Relaxed structures: amorphous SiO2/HfO2 with an oxide layer of 75% Rb and 25% Ba

Each slab has the added oxide between SiO2 below and HfO2 above. Learned potentials melted, quenched and relaxed it. DFT then relaxed only its middle, for up to 12 steps.

A slab (Ba2Hf24O101Rb6Si24), relaxed in r2SCAN:
157
Lattice="10.5 0 0 0 10.5 0 0 0 30" pbc="T T F"
O 5.72 2.302 5.438
O 0.426 2.668 5.373
O 3.056 2.138 5.495
O 8.345 2.953 5.525
O 6.562 4.777 6.003
Si 6.883 3.196 6.133
Si 9.728 3.36 6.233
Si 4.426 1.811 6.286
Si 1.737 2.535 6.329
O 4.343 6.039 6.328
O 10.031 4.957 6.359
O 3.531 8.483 6.406
O 1.696 6.511 6.507
O 4.562 0.267 6.662
Si 3.181 6.99 6.908
O 1.871 3.975 7.097
Si 5.746 5.693 7.052
Si 0.891 5.282 7.199
O 1.403 1.349 7.405
O 6.633 6.939 7.54
Si 4.098 9.515 7.529
O 4.299 2.592 7.709
O 6.863 2.815 7.728
O 9.836 2.84 7.788
O 9.449 0.381 8.262
Si 0.095 1.511 8.36
O 5.412 4.876 8.414
O 5.341 8.984 8.418
Si 5.512 3.273 8.528
O 3.284 7.019 8.543
O 7.892 8.933 8.59
O 0.522 5.616 8.737
Si 6.588 8.017 8.744
O 2.936 9.624 8.681
Si 8.506 10.184 9.35
Si 2.888 8.257 9.552
O 7.296 0.675 9.68
O 0.288 1.832 9.925
O 1.417 7.798 10.017
O 5.947 2.878 10.059
Si 1.015 6.223 10.15
O 6.305 7.423 10.252
O 4.744 0.667 10.481
Si 6.2 1.358 10.618
O 2.179 5.186 10.58
O 9.274 9.674 10.675
O 3.374 2.879 10.761
O 3.871 8.375 10.803
O 2.155 0.616 11.199
Si 3.601 1.358 11.427
Si 0.868 1.563 11.404
O 10.487 6.288 11.418
Si 5.275 7.926 11.449
Si 2.498 3.954 11.561
O 1.163 3.069 12.041
O 6.765 1.241 12.138
O 5.98 9.151 12.205
Si 9.609 9.826 12.254
O 10.335 0.798 12.393
Rb 8.559 4.499 12.426
O 4.846 6.747 12.505
Si 0.519 7.04 12.849
O 2.174 7.082 12.842
O 0.063 8.621 12.763
O 3.921 1.45 12.936
O 3.191 4.635 12.865
Si 6.709 10.351 13.089
O 8.289 9.856 13.164
Si 3.503 6.22 13.329
O 10.438 6.193 14.05
O 6.092 0.046 14.5
Rb 3.269 9.994 14.541
Rb 5.218 2.804 14.716
O 3.637 6.172 14.901
Ba 1.603 4.447 15.339
O 2.363 2.172 16.005
Rb 6.379 8.752 16.42
O 7.23 2.991 16.573
Rb 9.629 1.605 16.781
Rb 0.895 7.836 16.944
O 4.05 10.147 17.479
O 4.852 2.251 17.606
Hf 2.913 1.366 17.656
Si 6.499 2.171 17.715
O 1.628 5.313 17.747
O 1.27 0.145 17.83
O 7.159 0.684 18
Ba 4.337 4.792 18.325
O 2.272 3.04 19.046
O 6.471 5.912 19.106
O 6.673 3.088 19.152
O 9.624 3.39 19.247
O 9.571 5.938 19.201
O 6.19 8.61 19.228
O 2.55 8.517 19.313
O 9.66 8.703 19.307
O 9.557 0.652 19.41
Hf 0.749 4.664 19.356
Hf 4.367 9.655 19.372
Hf 7.978 4.78 19.683
Hf 0.815 10.029 19.662
Hf 7.765 10.124 19.733
O 3.02 0.615 19.85
O 5.703 0.484 20.185
O 4.276 6.23 20.55
O 1.079 6.175 20.683
Hf 6.141 7.215 20.732
Hf 9.662 7.355 20.79
Hf 9.636 2.089 20.857
Hf 2.511 2.241 20.898
Hf 2.694 7.37 20.937
Hf 6.206 2.198 20.953
O 0.857 0.982 21.103
O 7.909 1.005 21.197
O 7.929 6.181 21.16
O 4.377 3.11 21.263
O 0.878 3.522 21.291
O 4.396 8.682 21.322
O 7.881 8.7 21.281
O 7.903 3.523 21.354
O 0.851 8.674 21.357
O 2.638 2.285 23.002
O 6.145 2.283 23.006
O 9.635 2.285 23.006
O 2.636 7.537 22.996
O 6.14 7.532 22.998
O 9.635 7.536 22.995
O 2.635 4.809 23.199
O 6.138 4.809 23.198
O 9.633 4.81 23.197
O 2.639 10.063 23.192
O 6.138 10.06 23.187
O 9.635 10.063 23.189
Hf 0.883 3.696 23.488
Hf 4.386 3.697 23.489
Hf 7.885 3.692 23.492
Hf 0.885 8.949 23.476
Hf 4.387 8.946 23.479
Hf 7.886 8.943 23.475
Hf 2.638 1.032 24.584
Hf 6.139 1.025 24.585
Hf 9.635 1.028 24.585
Hf 2.634 6.285 24.582
Hf 6.136 6.282 24.584
Hf 9.634 6.284 24.581
O 0.882 7.576 24.948
O 0.888 2.322 24.959
O 4.385 2.323 24.959
O 7.887 2.32 24.967
O 0.883 5.135 25.012
O 4.386 5.137 25.011
O 7.883 5.133 25.015
O 4.382 7.577 24.954
O 7.886 7.575 24.954
O 0.886 10.381 25.004
O 4.391 10.381 25.008
O 7.884 10.376 25.005

A slab (Ba2Hf24O101Rb6Si24), relaxed in r2SCAN:
157
Lattice="10.5 0 0 0 10.5 0 0 0 30" pbc="T T F"
O 8.34 2.939 5.418
O 9.342 5.638 5.657
O 2.795 9.296 5.848
O 4.373 0.968 6.006
O 0.444 3.66 6.016
O 0.24 7.899 5.982
Si 9.357 4.074 6.104
O 2.63 5.498 6.123
O 7.881 7.636 6.379
O 5.598 9.187 6.428
O 5.832 3.13 6.547
Si 9.432 7.019 6.525
O 2.979 3.093 6.623
Si 4.148 9.952 6.554
Si 1.805 4.212 6.748
O 5.072 6.774 6.716
Si 1.552 8.604 6.721
Si 7.42 2.819 6.826
Si 4.413 2.364 6.855
Si 6.339 7.835 6.993
Si 3.541 6.37 7.171
O 8.438 3.956 7.502
O 2.469 7.542 7.586
O 0.802 9.751 7.585
O 7.462 1.465 7.76
O 9.897 6.681 8.065
O 3.784 10.035 8.146
O 1.189 4.68 8.205
O 4.423 2.023 8.443
O 3.766 5.393 8.446
O 6.7 7.83 8.57
Si 0.62 0.262 8.824
O 9.77 1.144 8.81
O 1.883 1.278 8.824
Si 3.447 0.871 9.008
Si 0.252 5.694 9.066
Si 8.202 1.289 9.214
O 4.335 7.816 9.745
O 7.467 0.062 9.917
Si 4.123 6.182 9.876
Si 5.973 7.655 9.982
O 9.979 4.562 10.139
O 0.934 6.688 10.12
O 8.225 2.606 10.176
O 5.741 6.013 10.288
O 0.66 10.056 10.267
O 3.784 0.802 10.6
Rb 5.656 3.368 10.61
Si 9.482 3.251 11.023
O 3.12 5.734 11.021
O 6.773 8.454 11.084
O 0.09 2.027 11.322
Si 0.038 0.376 11.539
Si 1.765 6.553 11.562
Si 7.368 9.966 11.579
O 9.033 10.412 11.739
O 2.173 8.12 11.841
O 6.064 0.489 11.905
Si 4.495 0.737 12.084
O 8.909 3.568 12.521
O 1.062 5.83 12.743
Rb 8.901 6.604 12.805
O 1.02 10.39 12.764
O 4.304 2.15 12.901
O 3.68 10.115 12.942
Si 2.238 9.269 12.951
O 7.542 9.387 13.152
O 6.415 3.568 13.259
Rb 1.54 3.16 13.724
Si 7.926 3.423 13.914
Si 4.989 3.253 14.014
O 4.048 4.501 14.191
O 5.264 8.141 14.205
O 2.291 8.676 14.434
Si 6.71 8.887 14.418
O 8.03 2.009 14.764
O 8.25 4.675 14.828
O 6.083 10.26 15.144
Rb 9.909 9.95 15.167
Rb 2.389 6.175 15.29
O 7.705 8 15.276
Hf 4.051 9.483 15.277
O 5.372 2.642 15.471
O 2.663 0.539 15.712
Ba 6.243 6.009 15.876
Hf 6.756 1.364 16.314
O 3.97 8.047 16.629
Rb 9.69 4.336 17.091
O 4.881 0.551 17.268
O 7.882 10.48 17.331
Hf 2.99 0.951 17.53
O 7.62 2.45 17.834
O 0.273 1.934 18
O 2.639 2.899 17.999
O 7.91 6.531 18.087
O 0.35 6.672 18.077
O 2.455 9.614 18.295
O 2.942 5.934 18.416
O 10.151 9.65 18.395
Hf 3.54 7.808 18.494
Hf 9.126 0.924 18.597
O 5.782 4.83 18.691
Hf 9.357 7.83 18.695
Hf 3.941 4.058 18.917
O 5.296 7.624 19.295
O 5.007 2.461 19.55
Hf 6.887 3.001 19.67
Hf 6.821 6.351 19.734
Hf 1.154 2.536 19.814
O 0.274 4.35 19.75
Hf 1.241 6.071 19.826
Ba 5.671 10.195 19.752
Hf 1.158 9.718 19.948
O 2.569 0.956 20.151
O 7.818 1.212 20.19
O 10.467 0.913 20.296
O 0.128 7.853 20.267
O 7.984 7.946 20.277
O 2.64 8.014 20.312
O 2.747 4.382 20.415
O 7.839 4.604 20.353
O 1.467 2.746 21.99
O 6.719 2.745 21.98
O 1.469 6.245 21.991
O 6.72 6.245 21.98
O 1.467 9.747 21.991
O 6.718 9.746 21.981
O 3.993 2.741 22.186
O 9.246 2.743 22.181
O 3.994 6.24 22.184
O 9.247 6.243 22.179
O 3.993 9.741 22.186
O 9.245 9.741 22.182
Hf 2.88 0.992 22.477
Hf 8.133 0.992 22.465
Hf 2.88 4.491 22.477
Hf 8.132 4.492 22.465
Hf 2.882 7.991 22.476
Hf 8.133 7.991 22.465
Hf 0.215 2.741 23.573
Hf 5.47 2.74 23.567
Hf 0.215 6.241 23.573
Hf 5.469 6.24 23.566
Hf 0.216 9.74 23.573
Hf 5.47 9.74 23.567
O 1.51 0.994 23.95
O 6.763 0.994 23.938
O 1.51 4.491 23.949
O 6.762 4.493 23.936
O 1.51 7.993 23.947
O 6.762 7.993 23.935
O 4.323 0.99 23.998
O 9.569 0.991 23.993
O 4.322 4.491 23.998
O 9.568 4.492 23.995
O 4.322 7.99 23.998
O 9.568 7.99 23.995

A slab (Ba2Hf24O101Rb6Si24), relaxed in r2SCAN:
157
Lattice="10.5 0 0 0 10.5 0 0 0 29" pbc="T T F"
O 6.88 1.986 5.061
O 9.453 3.037 5.05
O 0.9 5.006 5.154
O 8.8 5.603 5.275
O 7.811 8.13 5.296
O 8.746 0.333 5.434
O 3.539 5.602 5.452
Si 8.409 1.913 5.637
O 6.226 5.941 5.554
O 4.389 0.881 5.713
Si 9.922 4.499 5.67
O 1.839 7.519 5.665
O 4.967 3.49 5.76
Si 2.026 5.938 5.918
Si 7.684 6.596 5.897
Si 5.539 1.998 5.984
O 10.185 8.838 5.983
Si 8.664 9.329 6.044
O 2.057 10.131 5.965
Si 4.941 5.082 6.07
Si 1.22 8.806 6.407
Si 3.386 0.126 6.755
O 8.416 2.32 7.208
O 10.035 4.465 7.299
O 3.985 9.291 7.44
O 5.978 1.661 7.529
O 1.813 5.718 7.519
O 7.998 6.759 7.512
O 8.048 9.364 7.564
O 4.933 5.23 7.674
O 3.024 1.074 7.998
O 1.264 8.725 8.029
O 1.68 3.224 8.096
Si 0.859 4.606 8.213
O 5.887 7.891 8.223
Si 7.259 2.281 8.323
Si 7.469 8.053 8.364
Si 4.512 8.521 8.742
Si 2.822 2.364 8.909
O 6.719 3.71 8.936
Si 5.245 4.412 9.015
O 4.131 3.269 9.121
O 3.533 7.351 9.285
O 10.16 10.492 9.295
O 7.871 1.428 9.535
Si 0.723 9.255 9.47
O 0.517 4.917 9.743
O 7.722 8.201 9.936
O 4.873 9.541 9.938
Si 9.165 0.812 10.301
O 5.07 5.439 10.282
O 0.037 8.033 10.276
O 2.614 1.783 10.403
O 1.957 9.795 10.373
Si 3.858 6.496 10.628
O 9.969 1.963 11.075
O 2.608 5.656 11.19
Si 1.085 5.055 11.255
Si 2.449 0.476 11.367
Si 7.809 8.858 11.417
O 8.554 10.282 11.384
Si 4.803 9.176 11.512
O 4.295 7.627 11.728
Si 10.365 7.701 11.889
O 0.105 6.069 12.028
O 1.146 3.669 12.055
O 6.332 9.142 12.087
O 3.809 10.334 12.107
O 8.729 7.829 12.257
O 1.505 1.067 12.535
Si 0.331 2.261 12.469
O 0.779 8.528 12.831
Rb 8.34 4.675 13.156
O 10.016 2.396 13.787
Rb 3.55 4.521 14.011
O 6.101 4.913 14.603
Rb 5.563 7.667 14.94
Ba 0.893 7.9 15.234
O 3.091 6.823 15.537
Rb 3.337 0.457 15.566
Rb 7.744 0.867 15.718
O 8.622 5.247 15.936
Hf 6.674 4.674 16.378
O 5.678 9.804 16.523
Rb 0.354 2.513 16.569
O 1.01 5.478 16.588
O 0.914 9.95 16.63
O 5.986 2.835 16.711
O 5.219 5.792 17.201
Hf 2.994 5.886 17.245
Hf 9.721 5.843 17.463
O 3.367 3.891 17.758
O 9.047 0.61 18.131
O 3.875 0.793 18.204
O 9.752 7.908 18.17
O 7.763 6.082 18.296
O 4.149 7.876 18.325
Hf 5.312 9.75 18.364
Hf 0.155 9.91 18.391
Hf 4.905 2.702 18.471
O 9.602 4.195 18.482
O 1.904 6.462 18.861
O 6.342 0.951 19.128
O 1.114 1.264 19.096
Hf 5.731 6.473 19.091
O 6.664 8.393 19.142
O 6.263 4.04 19.161
O 1.613 9.328 19.709
Ba 1.47 3.99 19.844
Hf 2.779 0.661 19.935
Hf 8.166 0.864 19.869
Hf 8.106 4.506 19.924
Hf 8.422 7.652 19.87
Hf 2.9 7.799 19.944
O 3.865 2.422 20.299
O 9.173 9.581 20.34
O 8.953 2.598 20.418
O 9.557 6.021 20.425
O 4.208 6.207 20.401
O 4.12 9.566 20.382
O 7.005 6.175 20.582
O 2.856 0.81 22.069
O 8.105 0.808 22.066
O 2.854 4.308 22.07
O 8.104 4.303 22.061
O 2.854 7.808 22.069
O 8.102 7.806 22.061
O 0.135 0.807 22.26
O 5.385 0.812 22.264
O 0.134 4.309 22.257
O 5.383 4.31 22.263
O 0.134 7.807 22.261
O 5.384 7.811 22.269
Hf 9.52 2.557 22.542
Hf 9.521 6.056 22.543
Hf 9.522 9.557 22.545
Hf 4.269 2.561 22.552
Hf 4.272 6.06 22.553
Hf 4.272 9.562 22.552
Hf 1.607 0.807 23.652
Hf 6.859 0.81 23.652
Hf 1.605 4.307 23.652
Hf 6.859 4.308 23.65
Hf 1.608 7.807 23.653
Hf 6.861 7.808 23.653
O 2.905 2.558 24.029
O 8.157 2.558 24.022
O 2.906 6.059 24.028
O 8.157 6.056 24.018
O 2.905 9.557 24.025
O 8.157 9.553 24.021
O 0.462 2.56 24.068
O 5.714 2.561 24.077
O 0.463 6.057 24.074
O 5.716 6.059 24.079
O 0.463 9.558 24.075
O 5.715 9.564 24.079

A slab (Ba2Hf24O101Rb6Si24), relaxed in r2SCAN:
157
Lattice="10.5 0 0 0 10.5 0 0 0 30" pbc="T T F"
O 8.882 0.385 5.253
O 0.942 1.291 5.347
O 3.593 0.827 5.481
O 0.524 9.231 5.476
O 6.196 0.616 5.566
O 0.556 6.672 5.708
Si 10.387 0.167 5.833
O 7.774 2.646 6.046
O 2.601 3.229 5.989
Si 7.65 1.052 6.099
Si 2.325 1.642 6.089
O 9.667 4.363 6.205
O 2.803 8.039 6.212
Si 1.197 8.036 6.329
O 5.389 7.23 6.395
Si 4.857 0.524 6.464
O 7.023 5.058 6.469
Si 8.195 3.984 6.825
O 4.294 5.002 6.8
Si 0.125 5.529 6.774
Si 5.708 5.776 7.057
Si 4.173 8.086 7.073
Si 2.924 4.26 7.204
O 4.696 9.592 7.165
O 10.269 0.291 7.444
O 1.544 5.079 7.434
O 7.701 0.554 7.651
O 2.305 1.253 7.693
O 4.858 1.587 7.722
O 9.619 6.216 7.868
O 0.794 8.129 7.926
O 8.791 8.791 8.348
O 8.339 3.732 8.422
Si 8.999 10.402 8.354
Si 3.509 1.893 8.599
O 3.242 3.494 8.609
O 5.988 5.991 8.645
O 3.883 7.493 8.567
Si 9.894 7.629 8.604
O 10.38 2.331 9.443
Si 9.46 3.608 9.63
Si 4.827 6.678 9.626
O 9.271 0.211 9.894
O 10.205 4.954 10.029
O 3.732 1.238 10.062
O 10.128 7.504 10.182
Rb 6.051 3.578 10.336
O 3.925 5.524 10.312
Rb 1.608 9.54 10.386
O 5.482 7.724 10.654
Si 9.57 1.515 10.898
O 8.68 3.007 10.951
Si 10.486 6.163 11.09
O 1.617 6.265 11.244
O 2.196 3.673 11.51
Si 2.798 5.184 11.503
Si 4.168 0.822 11.62
O 0.518 1.469 11.709
O 4.16 9.684 11.785
O 5.703 1.298 11.892
O 8.491 0.875 12.053
Si 5.366 8.572 12.051
O 9.683 6.141 12.42
O 6.695 9.458 12.351
O 3.005 1.432 12.545
Si 1.638 2.425 12.498
O 6.293 5.22 12.511
Si 7.034 0.565 12.657
O 3.578 5.474 12.862
O 5.119 7.534 13.257
Si 5.113 5.828 13.376
Ba 8.51 4.198 13.577
O 1.056 2.868 13.888
Rb 8.598 8.092 13.943
O 7.096 0.997 14.165
O 5.078 5.35 14.899
O 7.255 3.233 15.736
O 9.857 5.478 15.698
O 7.155 6.752 15.953
O 6.111 9.944 16.077
Hf 7.038 1.23 16.269
Rb 2.567 5.261 16.376
Ba 10.342 3.001 16.477
Hf 6.107 4.722 16.544
Hf 5.787 8.122 16.73
Rb 0.401 9.752 16.809
Rb 3.491 0.928 17.065
O 8.753 0.911 17.052
Hf 8.858 6.319 17.106
O 3.781 8.608 17.161
O 4.907 3.391 17.359
O 5.006 6.255 17.514
O 9.132 8.176 17.69
O 1.736 2.933 17.964
O 7.63 4.915 17.987
O 6.49 1.401 18.257
O 1.988 7.027 18.461
O 6.617 8.137 18.46
Si 2.98 8.308 18.538
O 9.914 5.9 18.835
O 9.499 2.768 18.959
O 2.121 9.634 18.952
Hf 8.31 1.177 19.314
Hf 5.317 2.815 19.256
Hf 5.552 6.602 19.405
O 9.727 10.192 19.403
Hf 8.628 8.419 19.67
O 3.669 1.8 19.833
Hf 8.855 4.445 19.788
O 5.392 4.704 19.793
O 4.005 7.997 19.786
Hf 1.741 2.98 19.903
O 7.263 2.869 20.195
O 2.815 4.825 20.166
Hf 1.187 6.218 20.164
O 7.377 9.964 20.223
O 7.472 6.567 20.259
O 0.324 4.426 20.542
O 0.147 7.994 20.452
Hf 0.917 9.955 20.532
O 0.917 1.363 20.66
O 5.055 2.958 21.5
O 5.022 6.536 21.487
O 4.989 10.017 21.483
O 8.501 1.238 21.83
O 8.458 4.683 21.821
Hf 4.007 4.706 21.866
O 2.459 6.677 21.903
O 8.461 8.288 21.886
O 2.523 9.885 21.92
Hf 4.067 1.245 21.972
O 2.644 2.984 22.006
Hf 4.095 8.294 22.017
Hf 6.987 2.993 22.245
Hf 6.986 6.496 22.245
Hf 6.987 9.994 22.248
O 6.096 1.244 22.87
O 0.072 2.984 22.902
O 6.098 4.744 22.863
O 0.071 6.49 22.904
O 6.096 8.244 22.872
O 0.07 9.988 22.913
Hf 9.508 1.242 23.618
Hf 9.51 4.742 23.605
Hf 9.509 8.242 23.614
O 3.149 1.24 23.791
Hf 1.822 2.989 23.838
O 3.151 4.744 23.79
Hf 1.823 6.491 23.84
O 3.153 8.242 23.802
Hf 1.823 9.988 23.844
O 8.294 2.992 23.965
O 8.292 6.486 23.96
O 8.292 9.988 23.971
O 0.783 1.242 24.687
O 0.783 4.737 24.678
O 0.782 8.236 24.685

A slab (Ba2Hf24O101Rb6Si24), relaxed in r2SCAN:
157
Lattice="10.5 0 0 0 10.5 0 0 0 30" pbc="T T F"
O 8.595 2.858 5.45
O 0.786 3.398 5.626
O 10.207 0.818 5.714
O 5.875 2.416 5.771
O 2.65 5.409 5.788
O 3.262 2.797 5.925
O 3.583 8.041 5.998
O 1.741 9.798 5.99
Si 10.053 2.413 6.052
O 4.184 0.282 6.21
Si 2.167 3.931 6.329
Si 7.246 3.088 6.351
O 9.866 8.601 6.408
Si 4.482 1.883 6.455
Si 0.245 10.005 6.524
O 7.181 4.684 6.633
O 5.073 6.066 6.562
Si 3.532 6.531 6.602
O 7.477 7.368 6.6
Si 3.209 9.513 6.585
Si 6.567 6.095 7.136
Si 8.673 8.107 7.432
O 10.048 2.59 7.662
O 7.49 2.323 7.76
O 4.572 2.184 8.044
O 2.063 4.099 7.964
O 2.935 6.519 8.123
O 0.291 10.341 8.114
O 3.147 9.309 8.188
O 8.343 9.506 8.227
Si 8.811 2.454 8.682
O 8.938 7.068 8.701
O 6.499 6.269 8.758
Si 2.335 5.307 9.034
Si 9.527 10.202 9.124
O 6.136 0.259 9.41
Si 5.012 1.466 9.446
O 9.059 1.177 9.587
O 8.764 3.764 9.622
Si 7.656 6.918 9.694
O 0.96 5.586 9.846
Si 3.412 9.474 9.761
O 3.676 0.601 10.006
O 3.437 4.831 10.092
O 4.755 8.67 10.124
O 5.572 2.655 10.335
O 7.219 8.336 10.322
Si 6.105 9.49 10.444
O 9.756 9.512 10.566
O 2.312 8.814 10.751
O 8.049 5.985 10.915
Rb 1.541 1.946 11.08
Si 8.498 4.44 11.071
Si 0.783 5.454 11.466
Si 3.667 4.907 11.744
Si 5.736 3.331 11.84
O 9.951 4.585 11.837
O 5.374 5.014 11.822
O 7.437 3.662 11.934
O 0.837 6.976 12.037
Si 2.279 7.786 12.046
O 6.049 9.985 11.978
O 3.442 6.646 12.116
O 1.973 4.618 12.165
Si 9.376 9.75 12.198
O 8.381 0.591 12.339
O 4.02 3.299 12.311
O 6.07 1.963 12.816
O 0.308 10.365 12.756
Si 6.873 0.539 12.976
Rb 6.392 7.254 13.045
O 8.787 8.567 13.037
O 2.254 8.671 13.411
Si 1.239 9.89 14.024
O 2.159 0.64 14.407
Rb 0.202 2.712 14.401
O 6.726 0.113 14.507
Ba 4.266 1.942 14.616
Rb 1.264 6.491 14.937
O 0.399 9.294 15.255
O 2.698 4.096 15.399
Ba 8.448 9.548 16.159
Rb 2.703 9.536 16.821
Hf 2.591 3.432 17.148
O 4.153 2.246 17.207
O 0.674 2.918 17.25
Rb 10.308 5.737 18.11
O 3.211 4.696 18.546
O 8.951 8.039 18.537
O 9.072 0.439 18.609
O 1.255 7.933 18.584
O 6.354 0.343 18.657
O 1.102 0.437 18.744
O 8.829 3.606 18.697
O 6.344 7.474 18.668
O 5.926 3.982 18.784
O 3.881 7.569 18.798
O 3.864 0.276 18.924
Hf 10.224 2.143 18.908
Hf 5.178 2.023 19.029
Hf 5.119 5.84 19.151
Hf 10.458 9.287 19.224
Hf 5.216 9.162 19.311
O 1.398 2.569 20.041
Hf 7.891 7.447 20.218
Hf 2.408 7.567 20.249
Hf 7.792 0.464 20.294
Hf 2.462 0.565 20.3
Hf 7.701 4.028 20.267
Hf 2.434 4.257 20.438
O 1.347 5.824 20.415
O 6.682 2.175 20.454
O 6.578 5.779 20.495
O 3.894 2.293 20.623
O 6.676 9.202 20.634
O 9.022 5.757 20.687
O 1.372 9.316 20.724
O 9.241 2.079 20.765
O 3.94 5.755 20.787
O 3.9 9.194 20.83
O 9.173 9.26 20.805
O 2.76 0.499 22.429
O 8.01 0.505 22.423
O 2.756 4.003 22.427
O 8.005 4.004 22.424
O 2.759 7.503 22.43
O 8.008 7.496 22.427
O 0.035 0.498 22.625
O 5.287 0.499 22.616
O 0.034 3.999 22.63
O 5.283 3.999 22.617
O 0.035 7.493 22.628
O 5.285 7.5 22.618
Hf 4.17 2.248 22.908
Hf 9.421 2.248 22.911
Hf 4.169 5.749 22.907
Hf 9.419 5.746 22.917
Hf 4.169 9.249 22.911
Hf 9.422 9.246 22.91
Hf 1.506 0.496 24.014
Hf 6.757 0.499 24.006
Hf 1.508 3.997 24.015
Hf 6.753 3.998 24.008
Hf 1.507 7.495 24.017
Hf 6.754 7.498 24.009
O 0.358 2.247 24.441
O 2.8 2.248 24.381
O 5.606 2.249 24.434
O 8.048 2.251 24.379
O 0.36 5.746 24.447
O 2.803 5.749 24.383
O 5.607 5.749 24.432
O 8.048 5.748 24.388
O 0.358 9.245 24.44
O 5.608 9.249 24.435
O 2.8 9.251 24.386
O 8.048 9.252 24.377

A slab (Ba2Hf24O101Rb6Si24), relaxed in r2SCAN:
157
Lattice="10.5 0 0 0 10.5 0 0 0 30" pbc="T T F"
O 2.804 2.815 5.511
O 8.186 3.61 5.492
O 4.209 0.537 5.721
O 5.684 2.677 5.658
O 9.304 6.249 5.748
O 0.268 4.088 5.832
O 7.726 0.898 5.876
O 0.856 7.983 5.933
Si 4.201 2.12 6.083
Si 7.235 2.443 6.166
Si 9.264 4.665 6.165
O 3.549 8.567 6.241
O 8.827 8.846 6.175
O 6.186 9.282 6.154
Si 1.425 3.113 6.402
Si 9.853 7.605 6.484
Si 4.667 9.713 6.542
Si 7.643 9.903 6.567
O 0.707 1.694 6.796
Si 2.077 8.446 6.917
O 1.689 9.894 7.521
O 4.124 2.274 7.689
O 8.797 4.752 7.72
O 7.365 2.613 7.789
O 1.978 3.761 7.787
Si 0.971 0.713 8.079
O 2.145 7.383 8.149
O 10.065 7.369 8.111
O 4.688 10.034 8.131
O 7.71 10.076 8.178
Si 2.926 2.761 8.656
Si 7.881 3.848 8.706
O 10.11 0.345 8.842
O 1.993 1.491 9.086
Si 0.854 7.152 9.114
O 6.564 4.591 9.351
Si 8.705 10.252 9.395
Si 5.052 10.178 9.687
O 5.914 1.002 9.868
O 0.822 5.746 9.877
O 3.482 3.377 9.996
O 8.799 3.513 10.006
O 8.797 8.85 10.152
O 1.061 8.319 10.272
O 5.956 8.962 10.332
O 8.315 0.896 10.449
O 3.772 10.25 10.728
Si 6.171 4.411 10.932
Si 6.902 1.393 11.149
O 6.156 2.839 11.341
O 4.761 5.06 11.383
O 9.544 6.617 11.393
Si 3.438 4.064 11.473
Si 0.591 5.594 11.523
Si 8.671 3.839 11.641
Si 8.948 8.069 11.564
O 2 4.651 11.746
Ba 0.298 1.423 11.766
O 7.444 4.918 11.832
Si 1.061 8.3 11.909
Si 6.271 9.132 11.931
O 10.139 4.347 12.097
O 6.597 0.214 12.266
O 7.517 8.189 12.349
Si 3.671 9.873 12.321
O 8.399 2.427 12.37
O 10.116 8.961 12.367
O 1.255 6.813 12.474
O 2.174 9.286 12.513
O 3.766 2.999 12.626
O 4.865 8.802 12.693
O 3.806 0.562 13.371
O 1.557 1.961 13.731
Si 3.164 2.027 13.818
Rb 6.337 3.309 14.448
O 3.704 2.497 15.229
Ba 1.252 3.55 15.961
Rb 3.857 7.79 16.489
Rb 8.682 7.257 16.686
O 7.681 3.996 16.775
O 2.562 5.431 17.034
Rb 8.583 0.686 17.165
Rb 3.477 0.764 17.371
O 6.516 8.65 17.445
O 0.974 1.712 17.652
O 10.322 5.047 17.716
Rb 5.18 4.902 17.976
O 1.561 7.957 18.197
Hf 8.545 4.347 18.417
Hf 1.437 5.961 18.505
O 7.922 6.035 19.3
O 4.732 7.251 19.335
Hf 6.112 8.747 19.288
O 7.251 0.166 19.434
O 4.422 2.772 19.387
O 9.511 2.802 19.351
Hf 0.61 1.536 19.533
O 9.913 10.208 19.476
O 4.763 10.303 19.572
O 7.108 3.303 19.815
O 10.482 6.854 19.849
Hf 0.81 8.739 19.908
O 1.973 0.021 19.994
Hf 5.952 1.592 20.114
O 2.629 5.341 20.073
O 1.68 2.797 20.589
O 7.568 8.395 20.699
Hf 8.861 6.747 20.95
Hf 3.438 3.438 20.96
Hf 3.813 6.756 21.021
O 2.368 8.253 21.082
Hf 8.538 10.219 21.058
Hf 8.593 2.988 21.201
Hf 3.53 10.05 21.157
O 9.884 1.4 21.547
O 9.395 4.864 21.536
O 7.286 1.408 21.628
O 4.457 1.481 21.598
O 4.681 5 21.622
O 4.83 8.532 21.632
O 9.938 8.604 21.592
O 3.441 3.212 23.247
O 8.691 3.22 23.25
O 3.446 6.718 23.246
O 3.444 10.223 23.25
O 8.694 6.716 23.251
O 8.695 10.217 23.25
O 0.719 3.218 23.446
O 5.97 3.215 23.444
O 0.722 6.716 23.44
O 5.972 6.718 23.447
O 0.721 10.216 23.448
O 5.974 10.217 23.441
Hf 4.855 1.466 23.734
Hf 10.107 1.466 23.734
Hf 4.859 4.966 23.73
Hf 10.105 4.967 23.734
Hf 4.86 8.468 23.732
Hf 10.108 8.466 23.734
Hf 2.193 3.215 24.833
Hf 7.44 3.215 24.834
Hf 2.194 6.715 24.829
Hf 7.444 6.716 24.837
Hf 2.193 10.216 24.835
Hf 7.443 10.216 24.834
O 3.486 1.468 25.209
O 8.735 1.469 25.205
O 3.488 4.965 25.2
O 8.737 4.968 25.209
O 3.488 8.468 25.201
O 8.738 8.466 25.207
O 1.045 1.467 25.261
O 6.294 1.466 25.26
O 1.047 4.969 25.259
O 6.295 4.966 25.259
O 1.047 8.464 25.26
O 6.296 8.47 25.262
